Relaxed crystal structures

Ba2InTaS6 (P21/c), relaxed in r2SCAN:
{"group": "P2_1/n", "cell": {"a": 6.968, "b": 7.058, "c": 9.962, "beta": 90.07}, "sites": [["Ba", "4e", 0.9871, 0.0557, 0.2491], ["In", "2c", 0, 0.5, 0], ["Ta", "2b", 0.5, 0, 0], ["S", "4e", 0.0672, 0.5001, 0.2594], ["S", "4e", 0.6981, 0.2858, 0.034], ["S", "4e", 0.2171, 0.1993, 0.9646]]}

Tl2BiInS4 (C2/m), relaxed in r2SCAN:
{"group": "I2/m", "cell": {"a": 6.964, "b": 3.987, "c": 15.581, "beta": 107.03}, "sites": [["In", "2a", 0, 0, 0], ["Bi", "2c", 0.5, 0.5, 0], ["Tl", "4i", 0.499, 0, 0.252], ["S", "4i", 0.7525, 0, 0.1024], ["S", "4i", 0.2158, 0.5, 0.098]]}

Pb3In2S6 (C2/m), relaxed in r2SCAN:
{"group": "C2/m", "cell": {"a": 7.034, "b": 11.998, "c": 6.95, "beta": 108.6}, "sites": [["In", "4g", 0, 0.1649, 0], ["Pb", "2c", 0, 0, 0.5], ["Pb", "4h", 0, 0.6586, 0.5], ["S", "4i", 0.2138, 0, 0.2073], ["S", "8j", 0.2586, 0.3175, 0.2319]]}

Ag2BiInS4 (P2/c), relaxed in r2SCAN:
{"group": "P2/c", "cell": {"a": 6.845, "b": 7.783, "c": 6.824, "beta": 110.71}, "sites": [["In", "2e", 0, 0.1245, 0.25], ["Bi", "2f", 0.5, 0.3725, 0.25], ["Ag", "2e", 0, 0.6273, 0.25], ["Ag", "2f", 0.5, 0.8733, 0.25], ["S", "4g", 0.7721, 0.1169, 0.4782], ["S", "4g", 0.2487, 0.3665, 0.497]]}

AgBi2InS5 (C2/m), relaxed in r2SCAN:
{"group": "C2/m", "cell": {"a": 13.253, "b": 3.968, "c": 16.381, "beta": 96.87}, "sites": [["Bi", "4i", 0.2336, 0.5, 0.1158], ["In", "4i", 0.4709, 0, 0.2156], ["Bi", "4i", 0.2177, 0, 0.39], ["Ag", "2a", 0, 0, 0], ["Ag", "2d", 0, 0.5, 0.5], ["S", "4i", 0.3549, 0, 0.0683], ["S", "4i", 0.076, 0, 0.1472], ["S", "4i", 0.3507, 0.5, 0.2556], ["S", "4i", 0.0707, 0.5, 0.356], ["S", "4i", 0.1486, 0, 0.5313]]}

Ba2InPaS6 (P21/c), relaxed in r2SCAN:
{"group": "P2_1/n", "cell": {"a": 7.148, "b": 7.327, "c": 10.218, "beta": 89.68}, "sites": [["Ba", "4e", 0.9851, 0.0575, 0.2481], ["In", "2c", 0, 0.5, 0], ["Pa", "2b", 0.5, 0, 0], ["S", "4e", 0.0759, 0.4889, 0.2492], ["S", "4e", 0.7049, 0.2942, 0.0392], ["S", "4e", 0.2051, 0.2059, 0.961]]}

Ba2InUS6 (P21/c), relaxed in r2SCAN:
{"group": "P2_1/n", "cell": {"a": 7.128, "b": 7.292, "c": 10.185, "beta": 89.76}, "sites": [["Ba", "4e", 0.9857, 0.0566, 0.2483], ["In", "2c", 0, 0.5, 0], ["U", "2b", 0.5, 0, 0], ["S", "4e", 0.0735, 0.4908, 0.2504], ["S", "4e", 0.7044, 0.2931, 0.038], ["S", "4e", 0.2066, 0.2054, 0.9622]]}

Pb2InPaS6 (P21/c), relaxed in PBEsol:
{"group": "P2_1/n", "cell": {"a": 6.748, "b": 7.248, "c": 9.86, "beta": 88.71}, "sites": [["Pb", "4e", 0.9741, 0.0777, 0.2427], ["In", "2c", 0, 0.5, 0], ["Pa", "2b", 0.5, 0, 0], ["S", "4e", 0.1219, 0.4659, 0.2475], ["S", "4e", 0.6829, 0.3065, 0.0619], ["S", "4e", 0.1824, 0.1903, 0.9469]]}

Ba2InNpS6 (P21/c), relaxed in r2SCAN:
{"group": "P2_1/n", "cell": {"a": 7.093, "b": 7.313, "c": 10.172, "beta": 89.7}, "sites": [["Ba", "4e", 0.9843, 0.0592, 0.2486], ["In", "2c", 0, 0.5, 0], ["Np", "2b", 0.5, 0, 0], ["S", "4e", 0.0741, 0.4903, 0.25], ["S", "4e", 0.7028, 0.2934, 0.0375], ["S", "4e", 0.2065, 0.2034, 0.9614]]}

Ba2InUS6 (P21/c), relaxed in r2SCANh:
{"group": "P2_1/n", "cell": {"a": 7.117, "b": 7.277, "c": 10.166, "beta": 89.76}, "sites": [["Ba", "4e", 0.9858, 0.0562, 0.2483], ["In", "2c", 0, 0.5, 0], ["U", "2b", 0.5, 0, 0], ["S", "4e", 0.073, 0.491, 0.2503], ["S", "4e", 0.7048, 0.2929, 0.0377], ["S", "4e", 0.207, 0.2056, 0.9624]]}

Ba2InUS6 (Pmn21), relaxed in r2SCAN:
{"group": "Pmn2_1", "cell": {"a": 4.128, "b": 8.558, "c": 14.663}, "sites": [["In", "2a", 0, 0.9341, 0.056], ["U", "2a", 0, 0.4028, 0.4423], ["Ba", "2a", 0, 0.1683, 0.8226], ["Ba", "2a", 0, 0.683, 0.6716], ["S", "2a", 0, 0.0442, 0.212], ["S", "2a", 0, 0.5367, 0.2875], ["S", "2a", 0, 0.9121, 0.4903], ["S", "2a", 0, 0.4251, -0.0008], ["S", "2a", 0, 0.7742, 0.8897], ["S", "2a", 0, 0.2795, 0.6015]]}

Ba2InUS6 (P21/c), relaxed in r2SCAN:
{"group": "P2_1/c", "cell": {"a": 8.207, "b": 14.517, "c": 8.761, "beta": 89.7}, "sites": [["In", "4e", 0.1201, 0.057, 0.167], ["U", "4e", 0.6308, 0.0538, 0.1655], ["Ba", "4e", 0.1202, 0.828, 0.4278], ["Ba", "4e", 0.625, 0.8224, 0.4368], ["S", "4e", 0.1252, 0.2103, 0.2859], ["S", "4e", 0.631, 0.2131, 0.2864], ["S", "4e", 0.1345, 0.4911, 0.1617], ["S", "4e", 0.6134, 0.4957, 0.1691], ["S", "4e", 0.1262, 0.9, 0.0295], ["S", "4e", 0.6116, 0.8938, 0.027]]}
